Relaxed point defects in Sr2ErNbO6 (C2/m)

Each is one defect in a periodic cell, named by the atoms that it adds and removes. Nearby atoms may have rearranged, and its site needn't be the most stable one. Unless it was free, the lattice is the bulk crystal's, which may come from another functional.

Sr in place of one O atom (Er6Nb6O35Sr13, charge +2), loosely relaxed in r2SCAN:
60
Lattice="10.016 0 -0.0117 5.008 -8.7337 -0.0059 -3.283 0 -9.5667" pbc="T T T"
Er 6.852 -5.822 -9.506
Er 1.749 -2.89 -9.457
O 8.913 -5.859 -8.79
O 3.809 -2.925 -8.689
O -1.189 -0.243 -8.737
Sr 3.382 -0.021 -8.375
Sr 3.838 -5.662 -8.282
Sr 8.441 -2.938 -8.346
O 6.127 -7.363 -8.18
O 6.151 -4.333 -8.072
O 6.203 -1.48 -8.007
O 1.211 -4.432 -7.921
O 1.209 -1.454 -7.95
Nb 0.055 -0.049 -7.157
Nb 5.089 -2.845 -7.11
Nb 9.975 -5.818 -6.895
O 3.988 -7.26 -6.404
O 8.905 -7.291 -6.303
O 8.78 -4.35 -6.34
O 3.879 -1.514 -6.282
O 4.035 -4.328 -6.249
O -1.105 -1.317 -6.171
Sr 6.657 -5.89 -5.956
Sr 1.801 -2.949 -5.964
Sr 11.777 -8.713 -5.941
O 6.313 -8.645 -5.6
O 11.26 -5.925 -5.503
O 6.278 -2.8 -5.538
Er 3.373 -5.853 -4.909
Er 8.332 -2.867 -4.784
Er 3.344 -0.038 -4.775
O 0.344 -2.912 -3.929
O 5.27 -5.927 -3.793
O 5.358 -0.232 -3.846
O 12.726 -7.505 -3.602
O 2.725 -4.165 -3.588
Sr 9.812 -5.731 -3.49
Sr -0.036 -0.01 -3.49
O 7.831 -7.149 -3.42
O 7.681 -4.42 -3.387
Sr 4.983 -2.923 -3.416
O 2.691 -1.36 -3.178
O 7.835 -1.5 -3.122
Nb 6.704 -5.855 -2.417
Nb 1.665 -2.839 -2.43
Nb 6.701 -0.085 -2.398
Sr 12.586 -5.807 -1.904
O 10.646 -7.253 -1.604
O 10.667 -4.379 -1.547
O 5.916 -7.39 -1.391
O 5.714 -4.459 -1.352
O 10.447 -1.667 -1.444
O 5.655 -1.309 -1.263
Sr 8.441 -8.551 -1.242
Sr 8.363 -3.124 -1.24
O 8.155 -5.776 -0.978
O 3.049 -3.094 -0.968
O 13.13 -8.352 -0.923
Sr 4.399 -6.049 -0.044
Er 10.11 -0.209 -0.015

Sr in place of one O atom (Er6Nb6O35Sr13, charge +4), loosely relaxed in r2SCAN:
60
Lattice="10.016 0 -0.0117 5.008 -8.7337 -0.0059 -3.283 0 -9.5667" pbc="T T T"
Sr -1.148 -0.984 -9.19
O 3.778 -2.923 -8.724
O 5.485 -7.664 -8.587
O 8.664 -5.94 -8.603
Sr 3.438 -5.709 -8.379
O 6.361 -1.598 -8.262
Sr 3.211 -0.086 -8.311
Sr 8.264 -3.567 -8.168
O 1.047 -4.462 -8.125
O 11.346 -7.267 -8.046
O 6.04 -4.544 -7.969
O 1.074 -1.42 -7.98
Nb 5.067 -2.944 -7.193
Nb 10.157 -5.94 -7.141
Nb 5.168 -8.662 -6.893
O -1.135 -1.337 -6.518
O 3.875 -7.345 -6.355
O 9.015 -7.342 -6.364
O 3.98 -1.498 -6.344
O 3.978 -4.265 -6.187
O 9.065 -4.502 -6.091
Sr 6.681 -0.075 -6.059
Sr 1.754 -3.088 -6.039
Sr 6.895 -5.733 -5.727
O 6.413 -2.799 -5.722
O 6.403 -8.459 -5.55
O 11.381 -5.852 -5.613
Er 3.383 -5.836 -4.756
Er 8.392 -2.814 -4.799
Er 3.461 -0.012 -4.837
O 0.376 -2.889 -3.877
O 5.393 -0.088 -3.908
O 5.351 -6.013 -3.823
Sr 9.982 -5.607 -3.564
O 7.873 -7.038 -3.496
Sr 5.028 -2.9 -3.547
Sr 5.128 -8.633 -3.377
O 7.567 -4.286 -3.41
O 12.912 -7.336 -3.274
O 2.774 -4.259 -3.302
O 2.768 -1.445 -3.292
O 7.938 -1.313 -3.278
Nb 11.743 -8.709 -2.479
Nb 6.664 -5.76 -2.353
Nb 1.676 -2.862 -2.403
Sr 8.648 -8.438 -1.721
O 10.641 -7.171 -1.664
O 5.455 -4.499 -1.456
O 5.614 -1.359 -1.467
O 0.572 -1.434 -1.43
O 6.04 -7.396 -1.251
O 10.712 -4.278 -1.343
Sr 8.423 -2.954 -1.264
Sr 3.138 -5.693 -1.246
O 8.074 -5.53 -0.993
O 12.773 -8.548 -0.762
O 2.932 -2.804 -0.744
Er 14.627 -8.636 -0.102
Er 9.957 -5.92 -0.022
Er 5.013 -2.902 -0.005

Sr in place of one O atom (Er6Nb6O35Sr13, charge +3, atomic moments summing to 0.5 μB), loosely relaxed in r2SCAN:
60
Lattice="10.016 0 -0.0117 5.008 -8.7337 -0.0059 -3.283 0 -9.5667" pbc="T T T"
Sr 1.229 -6.185 -9.547
Er 6.871 -5.816 -9.518
Er 1.727 -2.912 -9.477
O 8.985 -5.878 -8.775
O 3.786 -2.955 -8.66
O -1.217 -0.248 -8.746
Sr 3.348 -0.071 -8.383
Sr 3.916 -5.597 -8.283
Sr 8.428 -2.857 -8.335
O 6.117 -7.36 -8.193
O 6.186 -4.294 -8.087
O 1.141 -1.494 -7.954
O 6.159 -1.419 -8.009
O 1.22 -4.501 -7.919
Nb 0.032 -0.038 -7.168
Nb 5.099 -2.823 -7.098
Nb 9.892 -5.722 -6.927
O 3.922 -7.254 -6.451
O 8.936 -7.285 -6.345
O 8.74 -4.377 -6.26
O 3.863 -1.516 -6.279
O 4.102 -4.328 -6.214
O -1.111 -1.305 -6.152
Sr 1.82 -2.949 -5.965
Sr 11.751 -8.694 -5.929
Sr 6.615 -5.911 -5.937
O 6.31 -8.599 -5.633
O 11.234 -5.909 -5.568
O 6.294 -2.734 -5.541
Er 3.345 -5.858 -4.916
Er 3.344 -0.02 -4.788
Er 8.321 -2.821 -4.726
O 0.351 -2.94 -3.947
O 5.257 -5.964 -3.79
O 5.351 -0.226 -3.819
O 12.708 -7.486 -3.594
O 2.734 -4.176 -3.592
Sr 4.975 -8.732 -3.522
O 7.846 -7.124 -3.451
Sr 9.842 -5.723 -3.486
O 7.643 -4.395 -3.364
Sr 4.976 -2.918 -3.428
O 2.672 -1.357 -3.203
O 7.861 -1.472 -3.087
Nb 1.673 -2.856 -2.455
Nb 6.705 -5.869 -2.434
Nb 6.699 -0.063 -2.386
Sr 12.673 -5.781 -1.862
O 10.678 -7.247 -1.575
O 10.704 -4.404 -1.555
O 10.424 -1.73 -1.459
O 5.955 -7.447 -1.427
O 5.644 -4.546 -1.316
Sr 8.444 -8.55 -1.246
Sr 8.349 -3.14 -1.223
O 5.686 -1.323 -1.242
O 8.169 -5.775 -0.986
O 3.04 -3.072 -0.971
O 13.152 -8.318 -0.893
Er 10.109 -0.275 -0.092

Sr in place of one Nb atom (Er6Nb5O36Sr13, charge -2, atomic moments summing to 1 μB), loosely relaxed in r2SCAN:
60
Lattice="10.016 0 -0.0117 5.008 -8.7337 -0.0059 -3.283 0 -9.5667" pbc="T T T"
Er -3.26 -0.013 -9.563
O 8.699 -5.796 -9.044
O 3.819 -2.742 -8.763
O -1.186 -0.168 -8.758
Sr 8.338 -8.724 -8.31
Sr 3.401 -5.828 -8.264
Sr 8.336 -2.935 -8.307
O 1.507 -7.362 -8.074
O 6.104 -7.336 -8.118
O 1.508 -4.289 -8.077
O 6.099 -4.311 -8.114
O 6.224 -1.535 -8.093
O 1.218 -1.379 -8.083
Sr 10.059 -5.823 -7.189
Nb 5.05 -2.868 -7.182
Nb 0.043 -0.044 -7.177
O 8.595 -7.36 -6.295
O 8.591 -4.287 -6.287
O 3.874 -1.535 -6.275
O -1.129 -1.38 -6.269
O 3.997 -7.336 -6.249
O 4.001 -4.311 -6.248
Sr 11.782 -8.721 -6.072
Sr 6.7 -5.822 -6.101
Sr 1.763 -2.931 -6.054
O 6.28 -2.735 -5.601
O 1.274 -0.161 -5.597
O 11.417 -5.802 -5.333
Er 3.405 -5.823 -4.765
Er 8.354 -2.898 -4.795
Er 3.347 -0.014 -4.788
O 10.432 -8.726 -3.973
O 5.452 -5.822 -3.955
O 0.413 -2.91 -3.959
Sr 9.924 -5.819 -3.509
Sr 4.999 -2.874 -3.526
Sr -0.009 -0.038 -3.519
O 12.889 -7.345 -3.269
O 7.807 -7.248 -3.266
O 7.803 -4.392 -3.265
O 2.873 -4.299 -3.254
O 2.808 -1.523 -3.262
O 7.816 -1.384 -3.266
Nb 11.7 -8.701 -2.405
Nb 6.692 -5.822 -2.399
Nb 1.684 -2.94 -2.394
O 5.581 -7.25 -1.532
O 10.511 -7.344 -1.542
O 5.576 -4.395 -1.535
O 10.509 -4.296 -1.542
O 0.56 -1.523 -1.526
O 5.569 -1.385 -1.532
Sr 3.46 -5.824 -1.288
Sr 8.384 -2.873 -1.274
Sr 3.376 -0.039 -1.268
O 12.97 -8.725 -0.839
O 7.933 -5.816 -0.844
O 2.953 -2.907 -0.827
Er 9.979 -5.822 -0.034
Er 5.029 -2.898 -0.006

Er in place of one O atom (Er7Nb6O35Sr12, charge +1), loosely relaxed in r2SCAN:
60
Lattice="10.016 0 -0.0117 5.008 -8.7337 -0.0059 -3.283 0 -9.5667" pbc="T T T"
O 8.775 -6.052 -8.758
O 3.773 -2.68 -8.735
Sr 8.131 -3.799 -8.586
Sr 8.358 -8.7 -8.375
Sr 3.34 -5.703 -8.353
Er -1.045 -1.353 -8.303
O 1.086 -4.455 -8.218
O 5.854 -4.452 -8.156
O 6.641 -1.671 -8.188
O 11.196 -7.302 -8.069
O 1.132 -1.257 -8.111
O 6.463 -7.183 -7.882
Nb 10.084 -5.894 -7.192
Nb 5.072 -2.843 -7.206
Nb 5.322 -8.345 -6.825
O 4.361 -1.174 -6.46
O 9.02 -4.353 -6.361
O 3.989 -7.016 -6.313
O 3.828 -3.987 -6.166
O 8.961 -7.121 -6.146
Sr 1.548 -2.935 -6.135
O -1.123 -1.12 -6.1
Sr 11.726 -8.641 -6.017
Sr 6.802 -5.636 -5.918
O 1.345 -5.728 -5.661
O 6.386 -3.02 -5.696
O 1.413 -0.568 -5.458
Er 8.387 -2.849 -4.874
Er 3.331 -5.684 -4.762
Er 3.376 -0.037 -4.841
O 5.337 -5.657 -3.935
O 10.413 -3.052 -3.89
O 5.374 -0.046 -3.949
Sr 9.957 -5.807 -3.594
Sr 5.054 -2.951 -3.558
Sr -0.066 -0.017 -3.538
O 12.778 -7.364 -3.448
O 7.686 -7.234 -3.433
O 7.797 -4.443 -3.398
O 2.88 -1.606 -3.288
O 7.799 -1.463 -3.261
O 2.842 -4.331 -3.08
Nb 6.668 -0.033 -2.47
Nb 6.635 -5.809 -2.444
Nb 1.667 -2.889 -2.4
O 10.516 -7.338 -1.61
O 5.531 -7.23 -1.557
O 0.483 -1.471 -1.587
Sr 8.384 -8.687 -1.511
O 5.565 -1.388 -1.526
O 5.639 -4.376 -1.448
Sr 3.352 -5.94 -1.281
O 10.649 -4.328 -1.345
Sr 8.355 -3.029 -1.305
O 12.935 -8.567 -0.9
O 7.944 -5.89 -0.931
O 2.831 -2.561 -0.623
Er 14.88 -8.726 -0.121
Er 9.883 -6.019 -0.074
Er 4.977 -2.832 -0.008

Er in place of one O atom (Er7Nb6O35Sr12, charge +3), loosely relaxed in r2SCAN:
60
Lattice="10.016 0 -0.0117 5.008 -8.7337 -0.0059 -3.283 0 -9.5667" pbc="T T T"
Er -1.167 -1.465 -8.881
O 3.722 -2.655 -8.687
O 8.709 -5.906 -8.633
Sr 8.308 -8.677 -8.385
Sr 3.373 -5.773 -8.365
O 6.61 -1.69 -8.38
O 0.98 -1.189 -8.416
O 5.727 -4.497 -8.152
O 1.127 -4.482 -8.115
O 11.2 -7.333 -8.011
O 6.227 -7.205 -7.936
Sr 7.97 -3.759 -7.927
Nb 4.946 -2.925 -7.173
Nb 10.14 -5.952 -7.124
Nb 5.168 -8.483 -7.049
O -1.052 -1.547 -6.638
O 4.433 -1.213 -6.412
O 8.88 -7.2 -6.264
O 3.954 -7.315 -6.152
O 3.764 -4.032 -6.133
Sr 1.452 -2.949 -6.083
Sr 6.763 -0.144 -6.067
O 9.164 -4.495 -6.02
Sr 6.846 -5.803 -5.785
O 6.477 -3.106 -5.843
O 1.379 -0.458 -5.661
O 11.383 -5.909 -5.609
Er 3.401 -0.073 -4.864
Er 8.409 -2.851 -4.791
Er 3.317 -5.774 -4.698
O 10.355 -8.482 -3.919
O 5.342 -5.64 -3.925
O 0.337 -2.656 -3.735
Sr 9.95 -5.798 -3.58
Sr 5.072 -3 -3.594
O 7.777 -1.227 -3.562
Sr 5.069 -8.639 -3.492
O 7.575 -7.229 -3.518
O 7.76 -4.35 -3.322
O 2.977 -1.604 -3.324
O 12.892 -7.246 -3.189
O 2.715 -4.295 -3.2
Nb 11.703 -8.687 -2.497
Nb 6.632 -5.779 -2.388
Nb 1.725 -2.841 -2.373
Sr 8.516 -8.584 -1.586
O 5.6 -1.425 -1.648
O 10.662 -7.301 -1.464
O 5.426 -7.067 -1.477
O 5.684 -4.345 -1.436
O 10.529 -4.145 -1.359
O 1.112 -1.121 -1.344
Sr 3.305 -5.655 -1.173
Sr 8.326 -2.844 -1.25
O 7.996 -6.044 -0.981
O 7.939 -0.206 -0.89
O 2.917 -2.999 -0.669
Er 14.804 -8.604 -0.108
Er 9.951 -5.854 -0.091
Er 5.02 -2.844 -0.037

Er in place of one O atom (Er7Nb6O35Sr12, charge +2, atomic moments summing to 0.9 μB), loosely relaxed in r2SCAN:
60
Lattice="10.016 0 -0.0117 5.008 -8.7337 -0.0059 -3.283 0 -9.5667" pbc="T T T"
O 8.774 -6.064 -8.746
O 3.77 -2.68 -8.726
Sr 8.087 -3.832 -8.613
Sr 8.354 -8.711 -8.38
Sr 3.342 -5.663 -8.35
Er -1.06 -1.39 -8.328
O 1.094 -4.454 -8.214
O 6.653 -1.674 -8.198
O 11.213 -7.291 -8.051
O 5.83 -4.466 -8.148
O 1.092 -1.272 -8.11
O 6.443 -7.2 -7.891
Nb 10.096 -5.888 -7.187
Nb 5.062 -2.854 -7.194
Nb 5.3 -8.322 -6.855
O 4.367 -1.17 -6.464
O 9.024 -4.317 -6.397
O 4.002 -7.023 -6.293
O 3.824 -3.98 -6.154
O -1.102 -1.162 -6.169
O 8.95 -7.086 -6.136
Sr 1.551 -2.907 -6.124
Sr 11.733 -8.67 -6.014
Sr 6.823 -5.62 -5.898
O 1.343 -5.719 -5.656
O 6.386 -3.02 -5.698
O 1.403 -0.454 -5.474
Er 8.392 -2.855 -4.865
Er 3.399 -0.032 -4.837
Er 3.32 -5.678 -4.739
O 5.383 -0.045 -3.95
O 5.343 -5.689 -3.932
O 10.411 -3.033 -3.891
Sr 9.963 -5.814 -3.583
Sr 5.055 -2.954 -3.557
Sr -0.058 -0.002 -3.514
O 12.775 -7.352 -3.427
O 7.698 -7.24 -3.417
O 7.793 -4.45 -3.407
O 2.868 -1.607 -3.312
O 7.808 -1.447 -3.281
O 2.849 -4.325 -3.073
Nb 6.671 -0.034 -2.471
Nb 6.641 -5.815 -2.441
Nb 1.666 -2.888 -2.405
O 10.51 -7.362 -1.598
O 0.52 -1.459 -1.565
Sr 8.379 -8.711 -1.517
O 5.535 -7.227 -1.536
O 5.649 -4.38 -1.451
O 5.567 -1.399 -1.535
O 10.632 -4.338 -1.362
Sr 3.36 -5.927 -1.269
Sr 8.35 -3.011 -1.309
O 12.939 -8.602 -0.894
O 7.939 -5.901 -0.923
O 2.832 -2.589 -0.619
Er 14.867 -8.713 -0.115
Er 9.877 -6.029 -0.097
Er 4.987 -2.842 -0.019

Nb in place of one O atom (Er6Nb7O35Sr12, charge +1, atomic moments summing to 1.7 μB), relaxed in r2SCAN:
60
Lattice="10.016 0 -0.0117 5.008 -8.7337 -0.0059 -3.283 0 -9.5667" pbc="T T T"
O 8.769 -6.016 -8.772
O 3.724 -2.74 -8.691
Sr 8.09 -3.731 -8.63
Sr 8.359 -8.683 -8.376
Sr 3.347 -5.592 -8.322
O 1.078 -4.415 -8.176
Nb -1.018 -1.332 -8.199
O 11.195 -7.254 -8.128
O 5.829 -4.466 -8.143
O 6.629 -1.685 -8.102
O 1.137 -1.265 -8.136
O 6.401 -7.218 -7.957
Nb 10.07 -5.866 -7.2
Nb 5.083 -2.839 -7.185
Nb 5.218 -8.383 -6.952
O 8.964 -4.381 -6.377
O 4.313 -1.197 -6.44
O 4.055 -6.95 -6.307
O 8.943 -7.129 -6.2
O 3.825 -3.976 -6.109
Sr 1.615 -2.831 -6.138
O -1.155 -1.106 -6.05
Sr 11.735 -8.595 -6.048
Sr 6.754 -5.689 -5.957
O 11.358 -5.782 -5.677
O 6.366 -3.096 -5.669
O 1.406 -0.321 -5.519
Er 8.377 -2.879 -4.874
Er 3.408 -0.011 -4.817
Er 3.323 -5.667 -4.733
O 0.424 -3.071 -3.953
O 5.408 -0.038 -3.957
O 5.354 -5.744 -3.907
Sr 9.981 -5.799 -3.572
Sr 5.043 -2.962 -3.554
Sr -0.087 -0.01 -3.564
O 12.785 -7.355 -3.402
O 7.78 -7.208 -3.396
O 7.799 -4.433 -3.338
O 2.846 -1.599 -3.344
O 7.785 -1.47 -3.291
O 2.867 -4.339 -3.016
Nb 6.686 -0.046 -2.455
Nb 6.667 -5.827 -2.424
Nb 1.642 -2.88 -2.415
O 0.418 -1.512 -1.651
O 10.542 -7.381 -1.568
O 5.589 -7.304 -1.554
O 5.562 -1.429 -1.55
Sr 8.359 -8.729 -1.439
O 5.621 -4.431 -1.416
O 10.601 -4.316 -1.385
Sr 8.31 -2.946 -1.293
Sr 3.414 -6.001 -1.249
O 12.987 -8.72 -0.885
O 7.921 -5.963 -0.873
O 2.778 -2.439 -0.627
Er 9.89 -5.995 -0.094
Er 9.99 -0.039 -0.077
Er 4.925 -2.835 -0.021

Nb in place of one O atom (Er6Nb7O35Sr12, charge +3), loosely relaxed in r2SCAN:
60
Lattice="10.016 0 -0.0117 5.008 -8.7337 -0.0059 -3.283 0 -9.5667" pbc="T T T"
O 8.759 -6.082 -8.734
O 3.718 -2.655 -8.679
Sr 8.12 -3.83 -8.572
Sr 8.356 -8.679 -8.373
Sr 3.301 -5.681 -8.381
Nb -1.015 -1.359 -8.273
O 1.057 -4.452 -8.225
O 5.801 -4.389 -8.174
O 7.01 -1.542 -8.176
O 11.237 -7.279 -8.093
O 1.06 -1.226 -8.136
O 6.35 -7.171 -7.914
Nb 10.089 -5.92 -7.185
Nb 4.95 -2.936 -7.113
Nb 5.248 -8.355 -6.905
O 4.457 -1.159 -6.482
O 3.982 -7.056 -6.279
O 9.018 -4.389 -6.341
O 8.943 -7.144 -6.183
Sr 1.427 -2.915 -6.161
O -1.029 -1.214 -6.186
O 3.717 -3.975 -6.119
Sr 11.741 -8.678 -6.023
Sr 6.848 -5.693 -5.89
O 11.366 -5.774 -5.673
O 6.362 -3.076 -5.715
O 1.409 -0.33 -5.53
Er 8.361 -2.897 -4.859
Er 3.426 -0.055 -4.836
Er 3.297 -5.691 -4.684
O 10.392 -8.713 -3.939
O 5.348 -5.718 -3.928
O 10.425 -3.095 -3.937
Sr 9.963 -5.851 -3.589
Sr 4.937 -8.685 -3.545
O 7.72 -7.216 -3.457
Sr 5.042 -2.972 -3.524
O 12.783 -7.325 -3.361
O 7.792 -1.414 -3.364
O 7.799 -4.425 -3.35
O 2.84 -1.596 -3.309
O 2.883 -4.3 -3.002
Nb 6.676 -0.036 -2.455
Nb 6.659 -5.816 -2.443
Nb 1.599 -2.877 -2.44
O 0.432 -1.484 -1.654
O 5.573 -1.438 -1.565
Sr 8.385 -8.689 -1.507
O 10.55 -7.38 -1.54
O 5.556 -7.248 -1.542
O 5.665 -4.403 -1.41
O 10.644 -4.302 -1.351
Sr 8.293 -2.932 -1.293
Sr 3.369 -5.948 -1.234
O 7.93 -6.017 -0.906
O 7.946 -0.013 -0.871
O 2.79 -2.358 -0.49
Er 14.919 -8.715 -0.144
Er 9.883 -5.982 -0.106
Er 4.96 -2.838 -0.026

Nb in place of one O atom (Er6Nb7O35Sr12, charge -1), loosely relaxed in r2SCAN:
60
Lattice="10.016 0 -0.0117 5.008 -8.7337 -0.0059 -3.283 0 -9.5667" pbc="T T T"
Er 1.638 -2.832 -9.564
O 8.787 -6.002 -8.814
O 3.733 -2.784 -8.731
Sr 8.068 -3.727 -8.637
Sr 8.337 -8.692 -8.353
Sr 3.357 -5.537 -8.305
O 11.215 -7.214 -8.167
O 5.831 -4.484 -8.138
O 1.087 -4.379 -8.12
Nb -0.988 -1.362 -8.117
O 1.215 -1.341 -8.066
O 6.407 -7.229 -8.026
O 6.625 -1.677 -8.027
Nb 10.063 -5.843 -7.214
Nb 5.102 -2.825 -7.195
Nb 5.144 -8.39 -7.031
O 4.187 -1.276 -6.421
O 8.961 -7.178 -6.261
O 4.012 -6.907 -6.323
O 8.899 -4.437 -6.348
Sr 11.816 -8.527 -6.072
O 3.82 -3.995 -6.1
Sr 1.694 -2.696 -6.068
Sr 6.713 -5.769 -5.997
O -1.098 -1.106 -5.917
O 11.333 -5.815 -5.656
O 6.349 -3.132 -5.657
O 1.448 -0.156 -5.519
Er 8.365 -2.887 -4.888
Er 8.436 -8.71 -4.815
Er 3.319 -5.653 -4.75
O 10.424 -3.089 -3.975
O 5.452 -0.138 -3.998
O 5.355 -5.764 -3.91
Sr 9.984 -5.714 -3.568
Sr 5.034 -2.937 -3.559
Sr -0.088 -0.046 -3.626
O 12.799 -7.378 -3.416
O 7.842 -7.154 -3.387
O 2.822 -1.611 -3.402
O 7.775 -4.4 -3.297
O 7.783 -1.501 -3.261
O 2.864 -4.365 -3.008
Nb 6.69 -0.053 -2.457
Nb 6.666 -5.82 -2.422
Nb 1.649 -2.884 -2.391
O 0.431 -1.505 -1.655
O 10.54 -7.355 -1.626
O 5.611 -7.338 -1.591
O 5.518 -1.417 -1.538
O 5.572 -4.46 -1.41
O 10.559 -4.303 -1.4
Sr 3.32 -0.006 -1.434
Sr 3.431 -6.038 -1.269
Sr 8.325 -2.918 -1.282
O 7.906 -5.937 -0.859
O 7.965 -0.044 -0.863
O 2.778 -2.426 -0.663
Er 9.895 -5.991 -0.108
Er 0.016 -0.025 -0.042

Nb in place of one O atom (Er6Nb7O35Sr12, charge -3), loosely relaxed in r2SCAN:
60
Lattice="10.016 0 -0.0117 5.008 -8.7337 -0.0059 -3.283 0 -9.5667" pbc="T T T"
O 8.773 -5.812 -8.783
O 3.576 -8.669 -8.723
Sr 3.399 -5.149 -8.691
O 3.649 -2.69 -8.724
O 1.083 -1.251 -8.29
O 6.002 -4.44 -8.169
Sr 8.411 -3.105 -8.221
O 6.202 -1.687 -8.246
Sr 3.318 0 -8.246
O 6.208 -7.31 -8.067
O 1.006 -4.233 -8.1
Nb 10.249 -5.998 -7.331
Nb 4.956 -8.622 -7.205
Nb 2.553 -7.336 -7.179
Nb 5.018 -2.96 -7.225
O 8.878 -7.252 -6.345
O -1.01 -1.538 -6.312
O 3.756 -4.207 -6.237
Sr 1.628 -2.72 -6.184
O 4.09 -1.48 -6.175
Sr 6.798 -5.846 -6.092
O 9.029 -4.564 -6.114
O 4.226 -7.387 -5.758
Sr 6.476 -0.698 -5.813
O 11.443 -6.126 -5.651
O 6.388 -3.159 -5.694
O 1.393 -0.214 -5.695
Er 8.336 -8.708 -4.836
Er 8.442 -3.031 -4.808
Er 3.362 -5.736 -4.728
O 5.429 -5.518 -3.962
O 0.453 -2.91 -4.002
O 10.342 -8.543 -3.909
Sr -0.081 -0.023 -3.696
Sr 9.967 -5.862 -3.644
Sr 4.984 -2.98 -3.576
O 7.753 -7.127 -3.483
O 7.704 -1.345 -3.481
O 2.818 -1.473 -3.255
O 2.833 -4.292 -3.18
O 7.859 -4.337 -3.169
O 12.828 -7.24 -3.15
Nb 11.658 -8.686 -2.429
Nb 6.669 -5.825 -2.442
Nb 1.642 -2.867 -2.399
O 5.544 -7.291 -1.686
O 5.527 -1.449 -1.654
O 0.439 -1.477 -1.612
O 10.498 -7.38 -1.483
O 10.536 -4.291 -1.521
O 5.598 -4.432 -1.387
Sr 8.349 -2.788 -1.258
Sr 8.301 -8.674 -1.237
Sr 3.423 -5.801 -1.211
O 8.005 -6.002 -0.957
O 2.841 -2.78 -0.797
O 7.875 -0.123 -0.839
Er 4.882 -2.773 -0.065
Er 9.908 -0.009 -0.054
Er 10.028 -5.853 -0.038

Nb in place of one O atom (Er6Nb7O35Sr12, charge +2, atomic moments summing to 0.9 μB), loosely relaxed in r2SCAN:
60
Lattice="10.016 0 -0.0117 5.008 -8.7337 -0.0059 -3.283 0 -9.5667" pbc="T T T"
O 8.765 -6.067 -8.747
O 3.732 -2.682 -8.692
Sr 8.098 -3.813 -8.589
Sr 8.345 -8.695 -8.36
Sr 3.309 -5.641 -8.364
O 1.063 -4.436 -8.204
O 6.835 -1.645 -8.19
Nb -1.033 -1.387 -8.215
O 11.225 -7.262 -8.099
O 5.807 -4.45 -8.143
O 1.091 -1.303 -8.084
O 6.369 -7.214 -7.966
Nb 10.079 -5.898 -7.187
Nb 5.013 -2.904 -7.146
Nb 5.204 -8.366 -6.971
O 4.438 -1.16 -6.47
O 8.991 -4.389 -6.351
O 4.024 -6.988 -6.296
O 8.94 -7.131 -6.188
Sr 11.74 -8.669 -6.052
O 3.766 -3.948 -6.119
Sr 1.485 -2.874 -6.126
O -1.04 -1.2 -6.13
Sr 6.8 -5.726 -5.922
O 11.363 -5.762 -5.672
O 6.372 -3.078 -5.695
O 1.419 -0.256 -5.556
Er 8.373 -2.912 -4.847
Er 3.42 -0.038 -4.831
Er 3.306 -5.678 -4.702
O 10.416 -8.702 -3.959
O 5.352 -5.703 -3.92
O 10.428 -3.072 -3.922
Sr 4.949 -8.709 -3.576
Sr 9.969 -5.834 -3.583
Sr 5.048 -2.982 -3.528
O 12.803 -7.333 -3.372
O 7.735 -7.214 -3.433
O 7.807 -4.428 -3.329
O 2.849 -1.6 -3.341
O 7.782 -1.433 -3.341
O 2.877 -4.31 -3.003
Nb 6.679 -0.033 -2.461
Nb 6.66 -5.825 -2.432
Nb 1.631 -2.872 -2.407
O 0.441 -1.464 -1.655
O 10.544 -7.374 -1.564
O 5.562 -1.423 -1.558
Sr 8.366 -8.71 -1.474
O 5.564 -7.263 -1.544
O 5.647 -4.416 -1.405
O 10.615 -4.295 -1.361
Sr 8.314 -2.928 -1.292
Sr 3.386 -5.963 -1.237
O 12.958 -8.719 -0.874
O 7.924 -5.993 -0.891
O 2.761 -2.388 -0.566
Er 9.888 -5.987 -0.111
Er 9.922 -0.003 -0.104
Er 4.938 -2.837 -0.018

Nb in place of one O atom (Er6Nb7O35Sr12, charge +4, atomic moments summing to 0.9 μB), loosely relaxed in r2SCAN:
60
Lattice="10.016 0 -0.0117 5.008 -8.7337 -0.0059 -3.283 0 -9.5667" pbc="T T T"
O 8.743 -6.097 -8.725
O 3.71 -2.661 -8.674
Sr 8.097 -3.844 -8.569
Sr 8.36 -8.685 -8.382
Sr 3.28 -5.669 -8.387
Nb -1.002 -1.362 -8.313
O 1.031 -4.444 -8.239
O 5.783 -4.4 -8.176
O 7.056 -1.518 -8.215
O 11.239 -7.291 -8.09
O 1.055 -1.237 -8.093
O 6.339 -7.178 -7.92
Nb 10.094 -5.928 -7.187
Nb 4.929 -2.961 -7.102
Nb 5.283 -8.317 -6.88
O 4.459 -1.167 -6.489
O 9.034 -4.374 -6.344
O -0.998 -1.263 -6.276
O 3.988 -7.094 -6.236
O 8.945 -7.146 -6.183
Sr 1.441 -2.941 -6.159
O 3.713 -3.998 -6.107
Sr 11.742 -8.699 -6.016
Sr 6.883 -5.673 -5.845
O 11.374 -5.775 -5.684
O 6.373 -3.064 -5.739
O 1.381 -0.276 -5.492
Er 8.36 -2.892 -4.848
Er 3.43 -0.062 -4.841
Er 3.288 -5.692 -4.656
O 10.383 -8.7 -3.939
O 5.345 -5.723 -3.913
O 10.416 -3.094 -3.949
Sr 9.968 -5.864 -3.599
Sr 4.929 -8.652 -3.518
O 7.72 -7.208 -3.466
Sr 5.045 -2.972 -3.521
O 7.791 -4.425 -3.364
O 7.793 -1.392 -3.386
O 12.774 -7.311 -3.333
O 2.841 -1.601 -3.316
O 2.884 -4.294 -2.995
Nb 1.585 -2.873 -2.462
Nb 6.668 -0.032 -2.458
Nb 6.664 -5.817 -2.435
O 0.448 -1.472 -1.656
O 5.568 -1.434 -1.566
Sr 8.388 -8.69 -1.539
O 10.545 -7.382 -1.537
O 5.553 -7.243 -1.525
O 5.691 -4.392 -1.406
O 10.642 -4.297 -1.351
Sr 8.29 -2.919 -1.3
Sr 3.366 -5.931 -1.221
O 7.923 -6.055 -0.897
O 7.946 -0.032 -0.872
O 2.789 -2.347 -0.461
Er 14.901 -8.71 -0.161
Er 9.876 -5.977 -0.132
Er 4.978 -2.839 -0.031
